Relaxed structures from a DFT study of interstitial H in amorphous In-Ga oxide (In:Ga = 1:2)

They can include metastable forms and reference structures, such as a clean host or a free molecule. Learned potentials proposed many of the starting structures, and made any amorphous part.

A periodic cell (Ga48HIn24O108, charge +1), relaxed in HSE06:
181
Lattice="13.1128 0 0 0 13.1128 0 0 0 13.1128" pbc="T T T"
O 7.74 11.776 0.032
Ga 6.202 8.633 0.104
O 12.478 12.55 0.07
Ga 2.028 6.947 0.282
In 7.052 5.07 0.428
In 11.757 10.647 0.36
O 2.006 11.028 0.354
O 10.739 4.139 0.547
O 11.341 7.186 0.499
O 8.078 3.201 0.598
In 12.803 3.841 0.587
O 3.385 5.785 0.637
In 9.407 7.83 0.646
Ga 1.141 12.679 0.686
O 3.038 2.765 0.92
O 7.773 9.016 0.995
O 5.835 0.711 1.111
In 11.229 0.891 1.117
O 4.743 8.831 1.171
In 3.991 11.012 1.313
O 10.236 9.773 1.456
Ga 4.182 1.468 1.58
O 12.925 2.005 1.625
O 1.06 7.77 1.589
Ga 9.37 3.739 1.825
Ga 12.549 6.95 1.843
In 8.504 11.014 1.795
O 3.322 13.01 1.971
In 3.859 4.367 2.124
O 12.969 5.2 2.117
O 8.278 5.235 2.183
O 5.553 5.817 2.279
O 10.813 12.435 2.425
O 10.109 2.204 2.457
O 12.695 10.209 2.482
O 5.818 11.292 2.498
O 0.65 12.788 2.539
Ga 4.794 7.602 2.596
O 8.247 12.945 2.562
Ga 6.459 13.071 2.711
O 4.717 2.627 2.952
O 9.555 7.849 3.037
O 2.909 10.482 3.021
In 1.442 9.119 3.066
Ga 11.067 9.278 3.106
H 8.729 8.352 3.196
Ga 0.164 1.481 3.399
O 3.172 7.427 3.393
O 12.136 7.788 3.454
Ga 12.275 11.8 3.501
O 2.381 4.132 3.594
Ga 0.639 4.643 3.624
Ga 6.852 5.308 3.581
O 8.112 10.165 3.745
O 5.96 8.423 3.798
In 2.367 12.408 3.767
In 9.771 0.709 3.881
Ga 6.246 10.234 3.955
O 12.772 3.169 4.116
O 7.082 3.556 4.09
O 1.813 1.326 4.338
O 12.013 0.463 4.442
O 5.979 0.557 4.384
O 10.798 10.535 4.437
O 10.04 4.796 4.503
Ga 9.569 6.556 4.471
Ga 5.708 2.385 4.602
O 7.763 6.512 4.644
Ga 2.609 2.844 4.942
O 0.471 5.849 4.916
O 5.371 5.818 5.007
O 0.334 11.432 5.016
Ga 9.1 10.991 5.051
Ga 11.312 3.574 5.151
Ga 3.05 7.429 5.224
O 1.499 8.575 5.184
O 8.642 12.733 5.269
O 10.049 2.254 5.413
Ga 6.239 7.434 5.436
O 4.3 3.171 5.597
In 12.618 7.525 5.569
O 6.035 11.063 5.572
O 2.876 11.729 5.588
In 8.413 3.418 5.686
O 10.462 7.503 5.764
O 4.537 8.261 6
Ga 6.947 0.07 6.186
O 6.826 2.032 6.304
Ga 4.339 4.961 6.264
O 2.761 5.927 6.257
In 12.753 12.855 6.345
Ga 4.463 11.523 6.401
O 1.71 3.456 6.461
In 1.473 10.243 6.478
O 12.153 4.243 6.615
Ga 0.941 5.147 6.594
O 9.13 10.226 6.761
O 7.248 7.871 6.948
Ga 10.523 8.96 6.965
O 12.339 9.063 6.976
O 7.755 4.631 7.156
O 5.067 13.057 7.176
O 0.032 6.517 7.454
O 10.98 12.788 7.526
O 13.061 1.33 7.614
O 3.55 10.351 7.591
Ga 4.651 8.806 7.753
O 7.806 12.524 7.76
O 5.019 4.777 7.92
Ga 7.735 9.406 7.934
O 0.946 11.648 7.944
Ga 1.306 2.499 8.011
In 8.493 6.333 7.96
In 6.372 3.22 8.153
O 9.51 8.124 8.332
Ga 9.51 11.797 8.34
Ga 11.782 4.294 8.38
O 6.02 9.846 8.431
O 1.571 9.015 8.487
Ga 4.141 0.663 8.618
Ga 11.572 0.989 8.709
O 2.734 1.737 8.698
O 10.069 5.032 8.715
O 4.362 7.303 8.68
Ga 0.168 7.842 8.711
O 8.152 2.334 8.796
O 0.476 3.984 8.892
O 10.928 10.512 8.91
O 11.058 2.675 9.058
Ga 2.466 10.709 9.188
O 5.58 1.577 9.347
Ga 9.405 3.423 9.396
O 8.54 10.29 9.406
In 7.426 0.497 9.505
Ga 5.401 5.829 9.473
In 12.706 11.279 9.478
O 7.204 6.611 9.647
Ga 10.189 9.045 9.84
O 3.676 12.322 9.81
O 11.876 8.217 9.924
O 9.425 12.992 9.871
O 1.048 6.785 10.12
O 12.094 0.028 10.218
O 6.072 4.1 10.152
In 2.959 7.683 10.19
O 3.608 9.672 10.262
In 5.375 10.615 10.316
O 1.239 10.898 10.627
In 0.864 4.719 10.83
O 6.687 12.112 10.787
O 4.346 6.292 10.948
O 11.748 5.344 11.093
Ga 5.578 2.654 11.177
O 9.265 3.55 11.213
O 2.822 3.985 11.31
Ga 7.769 7.227 11.263
Ga 10.605 12.859 11.29
O 9.201 8.511 11.392
O 6.537 9.334 11.543
In 8.278 10.63 11.494
Ga 3.477 12.971 11.572
O 7.046 1.439 11.688
O 4.149 1.596 11.721
In 12.468 7.284 11.705
O 10.35 11.132 11.885
Ga 10.267 4.892 12.034
O 0.57 3.016 12.087
Ga 4.069 5.014 12.17
O 2.404 8.277 12.197
Ga 1.471 9.866 12.156
Ga 8.62 2.198 12.322
Ga 2.382 2.428 12.31
O 1.992 0.527 12.449
O 8.896 6.091 12.444
O 12.86 9.275 12.424
O 10.047 1.032 12.516
O 4.677 11.881 12.528
O 6.537 6.903 12.645
Ga 6.362 12.895 12.614
O 0.677 5.888 12.71
O 5.439 3.957 12.784

A periodic cell (Ga48HIn24O108, charge +1), relaxed in r2SCAN:
181
Lattice="13.1128 0 0 0 13.1128 0 0 0 13.1128" pbc="T T T"
Ga 6.16 8.518 0.047
O 12.445 12.564 0.072
Ga 2.027 6.95 0.233
O 7.431 11.644 0.283
In 7.022 5.041 0.437
In 11.782 10.607 0.383
O 1.929 10.999 0.377
O 10.749 4.122 0.535
O 11.376 7.229 0.463
In 12.844 3.917 0.568
O 3.388 5.793 0.609
O 8.062 3.192 0.676
Ga 1.129 12.692 0.698
O 7.783 8.978 0.786
H 6.776 11.134 0.805
O 2.965 2.76 0.914
In 9.367 7.68 0.922
O 5.756 0.724 1.101
In 11.258 0.963 1.112
O 4.711 8.797 1.133
In 3.902 10.958 1.297
O 1.036 7.832 1.466
O 10.236 9.742 1.485
Ga 4.094 1.451 1.572
O 12.968 2.056 1.619
Ga 9.398 3.786 1.846
Ga 12.529 7.008 1.868
In 8.908 11.297 1.909
O 3.185 12.992 1.889
In 3.851 4.362 2.099
O 12.905 5.248 2.159
O 8.317 5.314 2.165
O 5.561 5.813 2.249
O 12.653 10.271 2.419
O 5.76 11.314 2.435
O 10.732 12.458 2.401
O 8.221 0.054 2.519
O 10.18 2.276 2.504
O 0.571 12.812 2.542
Ga 4.769 7.598 2.582
Ga 6.426 13.093 2.695
O 4.669 2.597 2.947
O 10.043 7.589 2.922
O 2.854 10.445 3.044
In 1.37 9.063 3.089
Ga 11.078 9.198 3.141
Ga 0.151 1.495 3.402
O 3.148 7.393 3.389
O 12.524 7.976 3.512
Ga 12.232 11.791 3.503
O 2.368 4.127 3.576
Ga 0.625 4.644 3.628
Ga 6.856 5.337 3.578
O 5.979 8.432 3.734
O 8.154 10.325 3.669
In 2.306 12.386 3.761
In 9.754 0.814 3.937
Ga 6.301 10.241 3.86
O 7.087 3.563 4.033
O 12.761 3.164 4.143
O 1.803 1.32 4.33
O 11.967 0.447 4.434
O 5.948 0.544 4.377
Ga 9.601 6.568 4.371
O 10.809 10.54 4.428
Ga 5.715 2.384 4.576
O 10.001 4.77 4.554
O 7.796 6.547 4.618
Ga 2.622 2.838 4.923
O 0.469 5.815 4.95
O 5.399 5.832 4.989
O 0.353 11.439 4.997
Ga 9.106 11.018 5.074
Ga 11.315 3.585 5.194
Ga 3.077 7.419 5.235
O 1.56 8.575 5.271
O 8.638 12.765 5.276
Ga 6.271 7.473 5.395
O 10.057 2.262 5.507
O 6.071 11.014 5.516
O 4.316 3.174 5.582
In 12.69 7.535 5.616
O 2.907 11.798 5.593
In 8.418 3.482 5.664
O 10.511 7.511 5.696
O 4.571 8.275 5.965
Ga 6.966 0.099 6.212
O 6.837 2.049 6.276
Ga 4.368 4.963 6.253
O 2.78 5.908 6.256
Ga 4.513 11.499 6.346
In 12.736 12.845 6.361
O 1.719 3.413 6.456
In 1.537 10.283 6.464
Ga 0.954 5.108 6.623
O 12.161 4.241 6.657
O 9.166 10.25 6.772
O 7.233 7.906 6.938
Ga 10.516 8.927 6.899
O 7.675 4.666 7.126
O 12.328 9.071 7.055
O 5.116 13.037 7.146
O 0.079 6.515 7.465
O 3.556 10.333 7.543
O 10.974 12.743 7.552
O 13.012 1.317 7.651
Ga 4.706 8.81 7.725
O 7.815 12.528 7.789
O 4.974 4.749 7.936
In 8.478 6.341 7.929
Ga 7.752 9.432 7.939
O 0.97 11.653 7.946
Ga 1.296 2.455 8.002
In 6.364 3.219 8.143
O 9.489 8.148 8.283
Ga 11.78 4.285 8.426
O 6.032 9.916 8.388
Ga 9.517 11.781 8.407
Ga 4.163 0.654 8.567
O 4.399 7.306 8.642
O 1.574 9.012 8.598
O 2.717 1.674 8.708
O 10.044 5.025 8.697
Ga 0.142 7.847 8.716
Ga 11.509 0.96 8.766
O 8.152 2.337 8.77
O 0.503 3.972 8.866
O 11.059 2.674 9.125
O 10.942 10.567 9.126
Ga 2.519 10.708 9.176
O 5.58 1.564 9.349
Ga 9.39 3.423 9.408
O 8.524 10.325 9.429
In 7.453 0.505 9.544
Ga 5.397 5.83 9.465
In 12.775 11.301 9.54
O 7.211 6.584 9.636
Ga 10.19 9.004 9.814
O 3.748 12.307 9.763
O 11.816 8.097 9.88
O 9.491 13.092 9.859
O 1.024 6.759 10.127
In 2.933 7.701 10.115
O 6.067 4.099 10.168
O 3.663 9.666 10.225
O 12.095 0.031 10.292
In 5.406 10.669 10.295
O 1.369 11.034 10.659
In 0.893 4.697 10.802
O 4.274 6.263 10.899
O 6.788 12.112 10.905
O 11.746 5.292 11.06
Ga 5.53 2.657 11.171
O 9.208 3.566 11.226
O 2.854 3.906 11.279
Ga 7.833 7.127 11.268
O 9.198 8.455 11.31
Ga 10.582 12.859 11.344
O 6.455 9.325 11.522
Ga 3.398 12.924 11.516
In 8.249 10.441 11.629
O 7.028 1.467 11.704
In 12.45 7.261 11.692
O 4.189 1.504 11.767
Ga 10.271 4.879 12.027
O 0.545 2.996 12.06
Ga 4.059 5 12.145
O 2.385 8.283 12.139
Ga 1.464 9.874 12.119
O 12.804 9.361 12.216
O 10.125 11.261 12.162
Ga 2.342 2.396 12.3
O 1.936 0.51 12.394
Ga 8.593 2.23 12.364
O 8.898 6.057 12.489
O 6.469 6.804 12.542
O 4.613 11.848 12.493
O 9.994 1.044 12.563
Ga 6.202 12.995 12.565
O 0.691 5.828 12.7
O 5.393 3.915 12.807

A periodic cell (Ga48HIn24O108, charge +1), relaxed in HSE06:
181
Lattice="13.1128 0 0 0 13.1128 0 0 0 13.1128" pbc="T T T"
Ga 6.17 8.515 0.059
O 12.407 12.547 0.066
Ga 2.028 6.946 0.23
O 1.951 11.022 0.349
O 7.456 11.623 0.282
In 7.006 5.05 0.434
In 11.756 10.591 0.373
O 10.735 4.13 0.542
O 11.374 7.244 0.475
O 8.055 3.208 0.636
In 12.816 3.921 0.573
O 3.378 5.777 0.605
Ga 1.08 12.671 0.661
O 7.782 8.929 0.822
H 6.8 11.101 0.779
O 2.99 2.755 0.923
In 9.372 7.671 0.943
O 5.788 0.728 1.101
In 11.228 0.96 1.109
O 4.727 8.807 1.146
In 3.91 10.981 1.312
O 1.055 7.816 1.482
O 10.227 9.751 1.495
Ga 4.131 1.462 1.582
O 12.915 2.061 1.619
Ga 9.371 3.778 1.825
Ga 12.538 7.015 1.867
In 8.907 11.292 1.931
O 3.279 12.996 1.955
In 3.841 4.367 2.101
O 8.291 5.298 2.157
O 12.908 5.253 2.15
O 5.545 5.823 2.262
O 12.649 10.281 2.408
O 5.772 11.31 2.444
O 10.729 12.467 2.398
O 8.222 0.033 2.532
O 10.136 2.265 2.485
O 0.59 12.824 2.513
Ga 4.777 7.614 2.596
Ga 6.428 13.085 2.699
O 4.697 2.628 2.935
O 10.06 7.588 2.925
O 2.816 10.465 3.018
In 1.373 9.063 3.083
Ga 11.085 9.204 3.143
Ga 0.143 1.507 3.388
O 3.159 7.421 3.404
O 12.537 7.993 3.508
Ga 12.238 11.801 3.482
O 2.356 4.129 3.568
Ga 0.617 4.655 3.623
Ga 6.85 5.349 3.579
O 8.161 10.33 3.683
In 2.312 12.41 3.746
O 5.973 8.444 3.761
In 9.746 0.817 3.93
Ga 6.312 10.246 3.87
O 12.748 3.179 4.128
O 7.084 3.583 4.057
O 1.789 1.335 4.318
O 11.967 0.456 4.412
O 5.971 0.566 4.377
Ga 9.603 6.581 4.38
O 10.813 10.557 4.413
Ga 5.715 2.398 4.576
O 9.993 4.788 4.582
O 7.797 6.564 4.603
Ga 2.606 2.849 4.924
O 0.455 5.827 4.941
O 5.413 5.839 5.001
O 0.349 11.471 4.997
Ga 9.119 11.023 5.081
Ga 11.307 3.597 5.186
Ga 3.083 7.437 5.243
O 1.567 8.598 5.273
O 8.65 12.769 5.274
Ga 6.277 7.475 5.409
O 10.045 2.276 5.478
O 6.069 11.027 5.515
O 4.303 3.184 5.564
In 12.704 7.555 5.618
O 2.925 11.797 5.56
In 8.415 3.491 5.664
O 10.534 7.533 5.673
O 4.577 8.267 5.989
Ga 6.972 0.114 6.209
Ga 4.369 4.966 6.245
O 2.782 5.908 6.232
O 6.835 2.06 6.285
Ga 4.518 11.51 6.348
In 12.707 12.858 6.335
In 1.563 10.323 6.427
O 1.71 3.425 6.459
O 12.166 4.234 6.649
Ga 0.954 5.12 6.601
O 9.17 10.236 6.767
O 7.254 7.897 6.946
Ga 10.517 8.914 6.904
O 12.324 9.059 7.065
O 7.723 4.646 7.16
O 5.114 13.038 7.154
O 0.096 6.517 7.455
O 3.55 10.341 7.535
O 13.028 1.291 7.646
O 10.986 12.727 7.558
Ga 4.685 8.814 7.744
O 7.823 12.537 7.78
O 5.006 4.758 7.914
Ga 7.741 9.433 7.927
Ga 1.293 2.457 8.001
In 8.478 6.332 7.962
O 0.983 11.614 7.95
In 6.367 3.216 8.152
O 9.508 8.124 8.283
Ga 11.78 4.258 8.41
O 6.024 9.903 8.4
Ga 9.514 11.772 8.409
Ga 4.162 0.644 8.582
O 1.599 8.972 8.62
O 2.726 1.674 8.666
O 10.062 5.013 8.71
O 4.393 7.305 8.654
Ga 0.157 7.828 8.726
Ga 11.528 0.945 8.76
O 8.134 2.333 8.807
O 0.479 3.94 8.894
O 11.044 2.648 9.086
O 10.936 10.557 9.133
Ga 2.498 10.683 9.173
O 5.585 1.552 9.349
Ga 9.394 3.413 9.401
O 8.518 10.318 9.403
In 7.446 0.491 9.535
Ga 5.389 5.826 9.463
In 12.765 11.29 9.512
O 7.211 6.566 9.65
Ga 10.203 8.983 9.806
O 3.735 12.309 9.786
O 11.84 8.104 9.898
O 9.475 13.067 9.862
O 1.028 6.735 10.134
In 2.926 7.695 10.119
O 6.037 4.086 10.154
O 3.666 9.663 10.212
O 12.085 0.008 10.281
In 5.399 10.662 10.303
O 1.332 10.991 10.645
In 0.879 4.692 10.816
O 4.263 6.254 10.892
O 6.783 12.101 10.9
O 11.743 5.301 11.096
Ga 5.53 2.647 11.168
O 9.226 3.557 11.218
O 2.829 3.914 11.293
Ga 7.835 7.125 11.275
O 9.181 8.462 11.284
Ga 10.575 12.849 11.338
Ga 3.41 12.938 11.536
O 6.458 9.356 11.553
In 8.255 10.449 11.587
O 7.023 1.453 11.704
In 12.451 7.255 11.705
O 4.164 1.529 11.752
Ga 10.259 4.88 12.033
O 0.545 3.009 12.091
Ga 4.051 4.994 12.139
O 2.381 8.281 12.138
Ga 1.458 9.868 12.124
O 10.123 11.245 12.138
Ga 8.588 2.226 12.343
Ga 2.342 2.404 12.32
O 12.811 9.339 12.265
O 1.944 0.514 12.422
O 8.899 6.066 12.492
O 6.469 6.806 12.536
O 4.624 11.872 12.513
O 9.988 1.038 12.552
Ga 6.228 12.978 12.576
O 0.684 5.84 12.705
O 5.399 3.926 12.788

A periodic cell (Ga48HIn24O108, charge -1), relaxed in r2SCAN:
181
Lattice="13.1128 0 0 0 13.1128 0 0 0 13.1128" pbc="T T T"
O 12.4 12.579 0.01
Ga 6.18 8.601 0.09
O 7.704 11.751 0.055
O 1.962 11.039 0.346
In 7.032 5.074 0.429
Ga 1.896 6.886 0.378
In 11.679 10.637 0.357
O 10.824 4.139 0.525
O 11.344 7.181 0.529
O 8.108 3.242 0.631
In 12.92 3.878 0.579
Ga 1.051 12.675 0.646
O 3.365 5.809 0.658
O 3.003 2.75 0.938
In 9.36 7.646 1.004
O 7.734 8.955 0.997
O 5.818 0.719 1.112
In 11.216 0.964 1.097
O 4.701 8.809 1.146
In 3.935 10.964 1.336
O 0.846 7.787 1.537
O 10.158 9.79 1.466
Ga 4.156 1.456 1.611
O 12.951 2.021 1.598
Ga 9.438 3.829 1.813
In 8.422 10.945 1.827
O 0.587 5.215 1.922
O 3.365 12.973 2.049
Ga 12.401 6.756 2.057
In 3.807 4.384 2.159
O 8.355 5.351 2.153
O 5.581 5.803 2.248
O 12.596 10.33 2.364
O 10.775 12.537 2.422
O 10.121 2.281 2.473
O 5.78 11.263 2.512
O 0.63 12.826 2.497
Ga 4.75 7.583 2.57
O 8.206 12.941 2.562
Ga 6.417 13.05 2.72
H 11.449 5.751 2.852
O 4.723 2.633 2.957
O 9.847 7.791 3.047
O 2.797 10.394 3.018
In 1.228 9.098 3.072
Ga 11.024 9.283 3.124
Ga 0.17 1.499 3.384
O 3.148 7.288 3.373
Ga 12.218 11.841 3.469
Ga 0.728 4.641 3.606
Ga 6.866 5.329 3.576
O 12.44 8.091 3.59
O 2.47 4.107 3.735
O 5.901 8.413 3.783
O 8.064 10.208 3.801
In 2.294 12.339 3.778
In 9.733 0.747 3.865
O 12.752 3.215 4.043
O 7.113 3.564 4.041
Ga 6.217 10.215 3.985
O 12.026 0.49 4.443
O 5.955 0.553 4.4
O 1.798 1.298 4.366
Ga 9.592 6.609 4.407
O 10.788 10.614 4.431
Ga 5.735 2.399 4.59
O 7.77 6.534 4.634
O 9.953 4.8 4.66
O 0.46 5.818 4.917
O 0.357 11.421 4.93
Ga 2.65 2.774 5.008
O 5.38 5.792 5.006
Ga 11.315 3.589 5.135
Ga 9.086 11.037 5.056
Ga 3.048 7.408 5.209
O 1.553 8.556 5.254
O 8.625 12.781 5.29
O 10.066 2.247 5.424
Ga 6.244 7.434 5.411
In 12.632 7.522 5.606
O 6.013 11.04 5.609
O 2.871 11.717 5.614
O 4.344 3.128 5.662
In 8.441 3.477 5.682
O 10.451 7.473 5.821
O 4.539 8.237 6.002
Ga 6.947 0.105 6.193
O 6.849 2.057 6.287
Ga 4.338 4.95 6.273
O 2.759 5.913 6.276
In 12.749 12.834 6.331
Ga 4.455 11.527 6.432
O 1.735 3.418 6.498
In 1.457 10.233 6.491
O 12.182 4.211 6.613
Ga 0.945 5.116 6.595
O 9.132 10.265 6.766
O 7.218 7.9 6.942
Ga 10.52 8.981 6.943
O 12.339 9.094 6.993
O 7.674 4.67 7.139
O 5.044 13.086 7.181
O 0.031 6.502 7.464
O 10.935 12.782 7.484
O 12.996 1.348 7.597
O 3.562 10.345 7.638
Ga 4.68 8.789 7.748
O 7.773 12.55 7.772
In 8.496 6.362 7.904
Ga 7.746 9.424 7.947
O 0.866 11.703 7.868
Ga 1.267 2.46 8.027
O 4.968 4.779 7.958
In 6.353 3.233 8.138
O 9.471 8.178 8.321
Ga 9.491 11.806 8.337
Ga 11.776 4.307 8.377
O 6.022 9.854 8.445
O 1.53 9.08 8.517
Ga 4.125 0.667 8.639
Ga 11.497 0.98 8.692
O 10.047 5.037 8.652
O 4.381 7.317 8.72
Ga 0.183 7.828 8.731
O 2.672 1.682 8.768
O 8.147 2.357 8.775
O 0.477 3.983 8.867
O 10.932 10.524 8.928
O 11.048 2.69 9.077
Ga 2.505 10.667 9.235
O 5.562 1.598 9.355
Ga 9.392 3.449 9.396
O 8.518 10.374 9.399
In 7.437 0.526 9.531
Ga 5.433 5.839 9.497
In 12.727 11.276 9.482
O 7.237 6.607 9.648
Ga 10.208 9.05 9.834
O 3.7 12.302 9.822
O 9.48 13.089 9.826
O 11.864 8.166 9.906
O 1.097 6.775 10.061
O 12.112 0.046 10.199
O 6.099 4.107 10.169
In 2.981 7.665 10.269
In 5.378 10.637 10.329
O 3.61 9.657 10.354
O 1.279 10.958 10.641
In 0.874 4.725 10.784
O 6.692 12.144 10.81
O 11.718 5.351 10.999
O 4.382 6.288 10.984
Ga 5.554 2.668 11.187
O 9.242 3.585 11.214
O 2.848 3.98 11.305
Ga 7.843 7.196 11.28
O 9.2 8.519 11.323
Ga 10.628 12.882 11.288
O 6.509 9.344 11.549
In 8.28 10.579 11.531
Ga 3.457 12.942 11.594
O 7.034 1.467 11.701
O 4.137 1.576 11.724
In 12.391 7.303 11.764
O 10.319 11.158 11.856
O 0.574 2.985 12.028
Ga 10.297 4.907 12.028
Ga 4.053 5.025 12.207
Ga 1.441 9.848 12.162
Ga 8.602 2.235 12.33
Ga 2.379 2.419 12.297
O 2.329 8.233 12.259
O 12.788 9.355 12.296
O 1.977 0.517 12.459
O 10.023 1.063 12.498
O 8.909 6.077 12.479
O 4.659 11.856 12.543
O 0.649 5.861 12.586
O 6.525 6.881 12.601
Ga 6.347 12.888 12.631
O 5.414 3.934 12.804

A periodic cell (Ga48HIn24O108, charge -1), relaxed in HSE06:
181
Lattice="13.1128 0 0 0 13.1128 0 0 0 13.1128" pbc="T T T"
O 7.689 11.71 0.04
O 12.389 12.579 0.015
Ga 6.201 8.606 0.09
O 1.966 11.059 0.325
In 7.02 5.077 0.429
Ga 1.902 6.894 0.394
In 11.663 10.646 0.36
O 10.814 4.149 0.539
O 8.104 3.257 0.602
In 12.892 3.87 0.591
O 11.334 7.201 0.576
Ga 1.035 12.677 0.636
O 3.35 5.784 0.657
O 3.031 2.751 0.933
In 9.349 7.625 1.042
O 7.747 8.936 1.007
O 5.824 0.71 1.117
In 11.2 0.966 1.091
O 4.731 8.813 1.153
In 3.929 10.986 1.345
O 10.152 9.802 1.473
Ga 4.171 1.459 1.626
O 12.911 2.031 1.61
O 0.869 7.775 1.579
Ga 9.417 3.821 1.803
In 8.405 10.925 1.816
O 0.559 5.209 1.907
O 8.341 5.343 2.142
Ga 12.405 6.775 2.084
O 3.395 12.982 2.095
In 3.795 4.388 2.173
O 5.578 5.799 2.248
O 12.586 10.351 2.35
O 10.78 12.565 2.423
O 10.079 2.268 2.454
O 5.766 11.261 2.522
O 0.638 12.848 2.486
Ga 4.771 7.59 2.576
O 8.203 12.908 2.556
Ga 6.419 13.039 2.723
H 11.472 5.766 2.906
O 4.73 2.654 2.953
O 2.767 10.412 2.989
O 9.848 7.795 3.059
In 1.2 9.138 3.069
Ga 11.011 9.303 3.123
Ga 0.161 1.507 3.388
O 3.186 7.27 3.379
Ga 12.215 11.86 3.455
Ga 0.707 4.653 3.598
Ga 6.859 5.33 3.579
O 12.432 8.127 3.587
O 2.442 4.098 3.72
O 5.899 8.418 3.807
O 8.051 10.22 3.797
In 2.28 12.346 3.787
In 9.724 0.747 3.853
O 12.742 3.227 4.047
Ga 6.211 10.219 3.992
O 7.105 3.57 4.051
O 12.017 0.507 4.44
O 5.971 0.57 4.394
O 1.784 1.308 4.375
Ga 9.597 6.6 4.409
O 10.766 10.642 4.407
Ga 5.724 2.408 4.589
O 7.775 6.536 4.619
O 9.942 4.792 4.652
O 0.456 5.839 4.904
O 0.348 11.456 4.898
Ga 2.622 2.79 5.016
O 5.407 5.783 5.016
Ga 9.072 11.052 5.045
Ga 11.306 3.598 5.137
Ga 3.054 7.425 5.2
O 1.566 8.579 5.233
O 8.614 12.793 5.276
O 10.055 2.256 5.407
Ga 6.259 7.426 5.422
O 4.323 3.14 5.645
In 12.643 7.551 5.596
O 5.989 11.046 5.604
O 2.856 11.667 5.601
In 8.434 3.475 5.671
O 10.466 7.448 5.812
O 4.551 8.207 6.028
Ga 6.936 0.113 6.189
O 6.834 2.066 6.291
Ga 4.343 4.955 6.268
O 2.769 5.918 6.254
In 12.713 12.85 6.313
Ga 4.432 11.517 6.435
O 1.716 3.442 6.509
In 1.386 10.248 6.478
O 12.169 4.251 6.61
Ga 0.949 5.147 6.575
O 9.121 10.257 6.746
O 7.25 7.878 6.948
Ga 10.51 8.98 6.888
O 12.305 9.189 6.854
O 7.74 4.641 7.173
O 5.016 13.077 7.176
O 0.083 6.559 7.439
O 10.92 12.768 7.494
O 12.971 1.369 7.579
O 3.566 10.335 7.658
Ga 4.671 8.772 7.763
O 0.798 11.753 7.798
O 7.769 12.56 7.761
O 5.013 4.788 7.936
In 8.521 6.352 7.924
Ga 7.754 9.417 7.932
Ga 1.248 2.467 8.028
In 6.361 3.22 8.136
O 9.514 8.167 8.299
Ga 11.762 4.258 8.368
O 6.028 9.824 8.442
Ga 9.484 11.794 8.351
O 1.455 9.158 8.481
Ga 4.112 0.655 8.641
Ga 11.499 0.964 8.686
O 2.657 1.667 8.729
O 10.066 5.03 8.689
O 8.128 2.344 8.811
O 4.404 7.312 8.764
Ga 0.28 7.773 8.791
O 0.442 3.966 8.902
O 10.943 10.514 8.976
O 11.014 2.663 9.054
O 5.556 1.58 9.344
Ga 2.531 10.622 9.252
Ga 9.377 3.444 9.396
O 8.51 10.377 9.367
In 12.748 11.283 9.435
In 7.423 0.506 9.523
Ga 5.463 5.817 9.499
O 7.268 6.579 9.662
Ga 10.27 8.998 9.808
O 3.69 12.29 9.832
O 9.454 13.059 9.841
O 11.929 8.121 9.922
O 1.24 6.73 10.023
O 12.099 0.027 10.187
O 6.092 4.078 10.152
In 5.405 10.617 10.311
In 3.074 7.635 10.364
O 3.642 9.633 10.36
O 1.276 10.93 10.619
In 0.87 4.736 10.802
O 6.679 12.134 10.803
O 4.449 6.251 11.018
O 11.722 5.37 11.052
Ga 5.56 2.646 11.179
O 9.25 3.578 11.214
O 2.834 3.982 11.31
Ga 7.871 7.196 11.284
O 9.222 8.519 11.275
Ga 10.623 12.877 11.284
O 6.533 9.346 11.549
In 8.301 10.578 11.495
Ga 3.459 12.944 11.598
O 7.031 1.448 11.705
O 4.123 1.581 11.7
In 12.348 7.309 11.827
O 10.303 11.174 11.885
Ga 10.286 4.897 12.037
O 0.579 3.012 12.056
Ga 4.05 4.99 12.221
Ga 1.427 9.854 12.167
Ga 8.595 2.228 12.319
Ga 2.38 2.422 12.307
O 2.34 8.253 12.287
O 12.784 9.35 12.331
O 1.982 0.525 12.469
O 10.024 1.068 12.49
O 8.931 6.092 12.488
O 0.656 5.914 12.57
O 6.562 6.889 12.609
O 4.653 11.872 12.562
Ga 6.348 12.867 12.636
O 5.433 3.925 12.788
